Relaxed surfaces of Ni3O4 (Cmmm)

Miller indices refer to the conventional cell with roughly a = 6.0 Å, b = 8.2 Å, c = 2.9 Å. A slab's termination, or an adsorbate's site, needn't be the most stable one. Unless it was free, the lattice is the bulk crystal's, which may come from another functional.

A (201) slab with H added as an adsorbate (1 H, 12 Ni and 16 O atoms, net moment 2.9 μB), relaxed in r2SCAN with the first 14 atoms held:
29
Lattice="5.7723 0 0 0.0638 5.7719 0 0 0 20.4764" pbc="T T F"
O 1.313 1.302 5.674
Ni 0.06 0.035 5.98
Ni 2.871 0.201 5.989
O 4.54 1.358 5.98
Ni 0.159 2.865 5.973
O 1.442 4.502 6.07
O 4.564 4.484 6.107
Ni 4.45 1.508 7.966
O 5.744 3.077 7.981
Ni 1.545 4.42 7.982
Ni 4.446 4.401 7.982
O 3.151 5.74 8.008
O 5.78 5.672 7.991
O 3.09 3.113 8.104
O 4.345 4.311 9.87
Ni 2.977 0.129 10.038
O 4.317 1.681 10.012
Ni 0.139 2.981 10.028
Ni 3.011 3.001 9.988
O 1.702 4.325 9.982
O 1.686 1.7 10.056
O 2.929 2.927 11.889
Ni 4.482 1.619 12.014
Ni 1.633 4.484 12.007
O 2.888 0.288 12.072
Ni 1.613 1.613 12.059
O 0.303 2.911 12.076
O 0.266 0.284 12.444
H 0.156 0.182 13.399

A (201) slab (12 Ni and 16 O atoms, net moment 3.9 μB), relaxed in r2SCAN with the first 14 atoms held:
28
Lattice="5.7723 0 0 0.0638 5.7719 0 0 0 20.4764" pbc="T T F"
O 1.313 1.302 5.674
Ni 0.06 0.035 5.98
Ni 2.871 0.201 5.989
O 4.54 1.358 5.98
Ni 0.159 2.865 5.973
O 1.442 4.502 6.07
O 4.564 4.484 6.107
Ni 4.45 1.508 7.966
O 5.744 3.077 7.981
Ni 1.545 4.42 7.982
Ni 4.446 4.401 7.982
O 3.151 5.74 8.008
O 5.78 5.672 7.991
O 3.09 3.113 8.104
O 4.324 4.332 9.873
Ni 2.97 0.12 9.995
O 1.732 1.672 9.986
O 4.329 1.679 9.995
Ni 0.14 2.956 10.011
Ni 3.02 2.991 9.994
O 1.695 4.301 9.967
O 2.887 0.225 11.91
O 2.935 2.874 11.869
Ni 4.538 1.491 12.005
Ni 1.598 1.557 11.997
O 0.289 2.864 11.997
Ni 1.463 4.521 11.987
O 0.316 0.319 12.302

A (201) slab (12 Ni and 16 O atoms, net moment 4 μB), relaxed in HSE06+D4 with the first 14 atoms held:
28
Lattice="5.7723 0 0 0.0638 5.7719 0 0 0 20.4764" pbc="T T F"
O 1.313 1.302 5.674
Ni 0.06 0.035 5.98
Ni 2.871 0.201 5.989
O 4.54 1.358 5.98
Ni 0.159 2.865 5.973
O 1.442 4.502 6.07
O 4.564 4.484 6.107
Ni 4.45 1.508 7.966
O 5.744 3.077 7.981
Ni 1.545 4.42 7.982
Ni 4.446 4.401 7.982
O 3.151 5.74 8.008
O 5.78 5.672 7.991
O 3.09 3.113 8.104
Ni 2.972 0.122 9.944
O 1.798 1.622 9.928
O 1.688 4.277 9.88
O 4.267 4.365 9.859
O 4.318 1.7 9.977
Ni 0.133 2.949 10
Ni 3.015 2.982 9.963
O 2.895 0.191 11.771
O 2.911 2.88 11.804
Ni 1.593 1.535 11.945
Ni 4.565 1.452 11.977
O 0.304 2.833 11.976
Ni 1.49 4.476 11.979
O 0.346 0.295 12.294

A (201) slab with H added as an adsorbate (1 H, 12 Ni and 16 O atoms, net moment 3 μB), relaxed in HSE06+D4 with the first 14 atoms held:
29
Lattice="5.7723 0 0 0.0638 5.7719 0 0 0 20.4764" pbc="T T F"
O 1.313 1.302 5.674
Ni 0.06 0.035 5.98
Ni 2.871 0.201 5.989
O 4.54 1.358 5.98
Ni 0.159 2.865 5.973
O 1.442 4.502 6.07
O 4.564 4.484 6.107
Ni 4.45 1.508 7.966
O 5.744 3.077 7.981
Ni 1.545 4.42 7.982
Ni 4.446 4.401 7.982
O 3.151 5.74 8.008
O 5.78 5.672 7.991
O 3.09 3.113 8.104
O 1.706 4.327 9.927
O 4.329 4.309 9.85
Ni 2.981 0.146 10.018
O 1.696 1.723 10.047
O 4.3 1.712 10.013
Ni 0.131 2.993 10.009
Ni 3.007 3.014 9.963
O 2.921 2.959 11.851
Ni 1.609 1.645 12.027
Ni 4.474 1.645 11.997
Ni 1.621 4.515 11.969
O 2.87 0.327 12.075
O 0.313 2.932 12.075
O 0.266 0.322 12.429
H 0.163 0.209 13.377

A (201) slab with OH added as an adsorbate (1 H, 12 Ni and 17 O atoms, net moment 4.9 μB), relaxed in r2SCAN with the first 14 atoms held:
30
Lattice="5.7723 0 0 0.0638 5.7719 0 0 0 20.4764" pbc="T T F"
O 1.313 1.302 5.674
Ni 0.06 0.035 5.98
Ni 2.871 0.201 5.989
O 4.54 1.358 5.98
Ni 0.159 2.865 5.973
O 1.442 4.502 6.07
O 4.564 4.484 6.107
Ni 4.45 1.508 7.966
O 5.744 3.077 7.981
Ni 1.545 4.42 7.982
Ni 4.446 4.401 7.982
O 3.151 5.74 8.008
O 5.78 5.672 7.991
O 3.09 3.113 8.104
O 4.307 4.342 9.877
Ni 2.945 0.124 9.969
O 1.737 1.667 9.957
Ni 0.134 2.96 9.992
Ni 3.02 2.988 9.992
O 1.695 4.299 9.955
O 4.334 1.669 10.064
O 2.789 0.194 11.815
O 2.94 2.853 11.85
Ni 1.563 1.587 11.977
O 0.3 2.927 11.956
Ni 1.4 4.563 11.964
Ni 4.48 1.565 12.073
O 0.244 0.387 12.244
O 4.25 1.542 13.83
H 4.875 0.887 14.169

A (201) slab with OH added as an adsorbate (1 H, 12 Ni and 17 O atoms, net moment 5 μB), relaxed in HSE06+D4 with the first 14 atoms held:
30
Lattice="5.7723 0 0 0.0638 5.7719 0 0 0 20.4764" pbc="T T F"
O 1.313 1.302 5.674
Ni 0.06 0.035 5.98
Ni 2.871 0.201 5.989
O 4.54 1.358 5.98
Ni 0.159 2.865 5.973
O 1.442 4.502 6.07
O 4.564 4.484 6.107
Ni 4.45 1.508 7.966
O 5.744 3.077 7.981
Ni 1.545 4.42 7.982
Ni 4.446 4.401 7.982
O 3.151 5.74 8.008
O 5.78 5.672 7.991
O 3.09 3.113 8.104
Ni 2.939 0.134 9.946
O 1.767 1.658 9.92
O 1.7 4.297 9.877
O 4.278 4.352 9.856
O 4.306 1.687 10.045
Ni 0.123 2.96 9.984
Ni 3.012 2.988 9.966
O 2.771 0.198 11.753
O 2.924 2.868 11.798
Ni 1.54 1.602 11.936
O 0.292 2.932 11.946
Ni 1.381 4.565 11.942
Ni 4.472 1.583 12.057
O 0.22 0.418 12.206
O 4.247 1.54 13.806
H 4.879 0.888 14.13
